Relaxed structures: Fm-3m Ag(111) on Fm-3m K2PtCl6(111)

16 cells of Ag(111) on 3 of K2PtCl6(111), with [1-10] along [1-21]; the film is strained by +2.5% and +2.5% in the plane and −1.8% along its normal. The learned potential PET-MAD placed the film on the substrate, for up to three pairs of terminations. DFT then relaxed up to 6 Å on each side of the interface, with the rest of the substrate held and the rest of the film rigid, and the same atoms of each slab alone.

The interface (Ag80Cl72K24Pt12), relaxed in r2SCAN+rVV10:
188
Lattice="0 11.8332 0 -10.2478 -5.9166 0 0 0 44.8" pbc="T T F"
Cl -8.589 -4.959 6.678
Cl -6.827 -1.913 6.678
Cl -8.487 0.953 6.683
Cl -5.173 0.957 6.678
Cl -1.655 0.953 6.683
Cl -10.243 4.003 6.678
Cl -3.412 4.003 6.678
Cl -5.071 6.869 6.683
Cl -1.757 6.874 6.678
K -10.244 -1.978 6.889
K -6.828 3.939 6.889
K -3.412 9.855 6.889
Pt -6.825 -0.002 8.011
Pt -10.242 5.915 8.011
Pt -3.41 5.915 8.011
Cl -10.246 -4.03 9.385
Cl -8.46 -0.951 9.384
Cl -5.189 -0.943 9.384
Cl -6.83 1.887 9.385
Cl -8.605 4.974 9.384
Cl -5.044 4.966 9.384
Cl -1.773 4.974 9.384
Cl -3.414 7.803 9.385
Cl -1.628 10.883 9.384
K -10.245 1.971 9.459
K -3.413 1.972 9.459
K -6.829 7.888 9.459
K -6.832 0 12.242
K 0 0 12.242
K -3.416 5.917 12.242
Cl -8.477 -2.995 12.293
Cl -5.187 -2.994 12.293
Cl -3.416 0.072 12.293
Cl -8.602 2.922 12.293
Cl -5.061 2.922 12.293
Cl -1.771 2.922 12.293
Cl -6.832 5.989 12.293
Cl 0 5.989 12.293
Cl -1.645 8.839 12.293
Pt -6.832 -3.944 13.637
Pt -3.416 1.972 13.637
Pt 0 7.889 13.637
Cl -8.477 -4.894 14.98
Cl -6.832 -2.044 14.98
K -3.416 -1.972 15.031
Cl -8.602 1.022 14.98
Cl -5.061 1.022 14.98
Cl -1.771 1.022 14.98
K -6.832 3.944 15.031
Cl -3.416 3.872 14.98
K 0 3.944 15.031
Cl -5.187 6.939 14.98
Cl -1.645 6.939 14.98
Cl 0 9.789 14.98
K -6.832 -3.944 17.82
K -3.416 1.972 17.82
K 0 7.889 17.82
Cl -8.602 -1.022 17.872
Cl -5.061 -1.022 17.872
Cl -1.771 -1.022 17.872
Cl -6.832 2.045 17.872
Cl 0 2.045 17.872
Cl -8.477 4.894 17.872
Cl -5.187 4.894 17.872
Cl -1.645 4.894 17.872
Cl -3.416 7.961 17.872
Pt -3.416 -1.972 19.215
Pt -6.832 3.944 19.215
Pt 0 3.944 19.215
Cl -8.602 -2.922 20.558
Cl -5.061 -2.922 20.558
Cl -3.416 -0.072 20.558
K -6.832 0 20.61
K 0 0 20.61
Cl -8.477 2.994 20.558
Cl -5.187 2.995 20.558
Cl -1.645 2.994 20.558
Cl -6.832 5.844 20.558
Cl 0 5.844 20.558
K -3.416 5.917 20.61
Cl -1.771 8.911 20.558
K -10.128 -1.968 23.248
K -3.504 -1.978 23.248
K -6.868 3.964 23.243
Cl -6.784 -2.004 23.313
Cl -8.635 -4.922 23.414
Cl -8.407 1.006 23.511
Cl -5.053 6.783 23.476
Cl -1.732 6.819 23.473
Cl -0.112 9.944 23.505
Cl -5.198 0.998 23.628
Cl -1.681 0.933 23.674
Cl -3.381 3.995 23.655
Pt -6.851 -0.002 24.919
Pt -10.239 5.898 24.943
Pt -3.395 5.943 24.938
K -6.855 -3.885 25.646
K -10.219 1.97 25.728
K -3.46 1.956 25.88
Cl -8.494 4.906 26.147
Cl -8.569 -0.97 26.185
Cl -3.414 7.949 26.179
Cl -5.264 -0.98 26.377
Cl -10.164 -4.055 26.467
Cl -5.063 5.079 26.51
Cl -1.741 5.079 26.486
Cl -1.592 10.797 26.64
Cl -6.89 1.995 26.819
Ag -8.543 -1.014 28.836
Ag -8.526 4.929 28.828
Ag -3.42 7.897 28.839
Ag -8.509 -3.96 28.87
Ag -5.983 -2.491 28.866
Ag -3.407 -0.997 28.858
Ag -5.911 0.451 28.873
Ag -0.869 0.521 28.88
Ag -8.605 1.96 28.892
Ag -0.856 3.441 28.86
Ag -5.949 3.474 28.87
Ag -3.399 4.881 28.878
Ag -5.985 6.431 28.866
Ag -0.847 6.408 28.881
Ag -0.844 9.324 28.887
Ag -3.399 1.961 29.053
Ag -10.245 -3.957 31.148
Ag -7.684 -2.473 31.145
Ag -10.224 -1.005 31.146
Ag -5.112 -0.994 31.149
Ag -7.678 0.46 31.139
Ag -7.686 3.452 31.144
Ag -10.222 4.926 31.137
Ag -5.119 4.914 31.149
Ag -7.685 6.384 31.146
Ag -2.578 6.405 31.145
Ag -5.112 7.873 31.147
Ag -2.535 0.435 31.19
Ag -10.243 1.956 31.153
Ag -5.167 1.961 31.186
Ag -2.531 3.477 31.192
Ag -2.568 9.341 31.15
Ag -9.4 -2.5 33.452
Ag -6.838 -1.021 33.452
Ag -9.4 0.458 33.452
Ag -4.276 0.458 33.452
Ag -6.838 1.938 33.452
Ag -1.714 1.938 33.452
Ag -9.4 3.417 33.452
Ag -4.276 3.417 33.452
Ag -6.838 4.896 33.452
Ag -1.714 4.896 33.452
Ag -9.4 6.375 33.452
Ag -4.276 6.375 33.452
Ag -6.838 7.854 33.452
Ag -1.714 7.854 33.452
Ag -4.276 9.333 33.452
Ag -1.714 10.812 33.452
Ag -8.545 -3.984 35.764
Ag -5.983 -2.505 35.764
Ag -8.545 -1.026 35.764
Ag -3.421 -1.026 35.764
Ag -5.983 0.453 35.764
Ag -0.859 0.453 35.764
Ag -8.545 1.932 35.764
Ag -3.421 1.932 35.764
Ag -5.983 3.411 35.764
Ag -0.859 3.411 35.764
Ag -8.545 4.891 35.764
Ag -3.421 4.891 35.764
Ag -5.983 6.37 35.764
Ag -0.859 6.37 35.764
Ag -3.421 7.849 35.764
Ag -0.859 9.328 35.764
Ag -7.691 -2.501 38.077
Ag -5.129 -1.022 38.077
Ag -7.691 0.457 38.077
Ag -2.567 0.457 38.077
Ag -5.129 1.936 38.077
Ag -0.005 1.936 38.077
Ag -7.691 3.415 38.077
Ag -2.567 3.415 38.077
Ag -5.129 4.895 38.077
Ag -0.005 4.895 38.077
Ag -7.691 6.374 38.077
Ag -2.567 6.374 38.077
Ag -5.129 7.853 38.077
Ag -0.005 7.853 38.077
Ag -2.567 9.332 38.077
Ag -0.005 10.811 38.077

The strained slab of Fm-3m Ag(111) alone (Ag80), relaxed in r2SCAN+rVV10:
80
Lattice="0 11.8332 0 -10.2478 -5.9166 0 0 0 22.4" pbc="T T F"
Ag -8.532 -3.967 6.585
Ag -5.968 -2.487 6.588
Ag -8.532 -1.011 6.588
Ag -3.406 -1.005 6.587
Ag -5.969 0.472 6.587
Ag -0.846 0.474 6.587
Ag -8.528 1.949 6.593
Ag -3.409 1.953 6.587
Ag -5.968 3.432 6.586
Ag -0.845 3.431 6.587
Ag -8.53 4.91 6.588
Ag -3.406 4.91 6.586
Ag -5.967 6.39 6.589
Ag -0.844 6.39 6.587
Ag -3.406 7.871 6.588
Ag -0.843 9.35 6.588
Ag -10.237 -3.964 8.891
Ag -7.671 -2.487 8.893
Ag -10.238 -1.007 8.893
Ag -5.114 -1.005 8.893
Ag -7.677 0.472 8.89
Ag -2.551 0.475 8.892
Ag -10.238 1.951 8.894
Ag -5.116 1.952 8.892
Ag -7.676 3.433 8.892
Ag -2.552 3.432 8.893
Ag -10.237 4.912 8.893
Ag -5.114 4.91 8.892
Ag -7.676 6.389 8.893
Ag -2.553 6.388 8.891
Ag -5.113 7.869 8.893
Ag -2.551 9.348 8.892
Ag -9.384 -2.486 11.19
Ag -6.822 -1.007 11.19
Ag -9.384 0.472 11.19
Ag -4.261 0.472 11.19
Ag -6.822 1.951 11.19
Ag -1.698 1.951 11.19
Ag -9.384 3.43 11.19
Ag -4.261 3.43 11.19
Ag -6.822 4.91 11.19
Ag -1.698 4.91 11.19
Ag -9.384 6.389 11.19
Ag -4.261 6.389 11.19
Ag -6.822 7.868 11.19
Ag -1.698 7.868 11.19
Ag -4.261 9.347 11.19
Ag -1.698 10.826 11.19
Ag -8.529 -3.971 13.502
Ag -5.967 -2.492 13.502
Ag -8.529 -1.012 13.502
Ag -3.405 -1.013 13.502
Ag -5.967 0.467 13.502
Ag -0.843 0.467 13.502
Ag -8.529 1.946 13.502
Ag -3.405 1.946 13.502
Ag -5.967 3.425 13.502
Ag -0.843 3.425 13.502
Ag -8.529 4.904 13.502
Ag -3.405 4.904 13.502
Ag -5.967 6.383 13.502
Ag -0.843 6.383 13.502
Ag -3.405 7.862 13.502
Ag -0.843 9.342 13.502
Ag -10.237 -3.967 15.815
Ag -7.675 -2.488 15.815
Ag -10.237 -1.008 15.815
Ag -5.113 -1.008 15.815
Ag -7.675 0.471 15.815
Ag -2.551 0.471 15.815
Ag -10.237 1.95 15.815
Ag -5.113 1.95 15.815
Ag -7.675 3.429 15.815
Ag -2.551 3.429 15.815
Ag -10.237 4.908 15.815
Ag -5.113 4.908 15.815
Ag -7.675 6.387 15.815
Ag -2.551 6.387 15.815
Ag -5.113 7.867 15.815
Ag -2.551 9.346 15.815
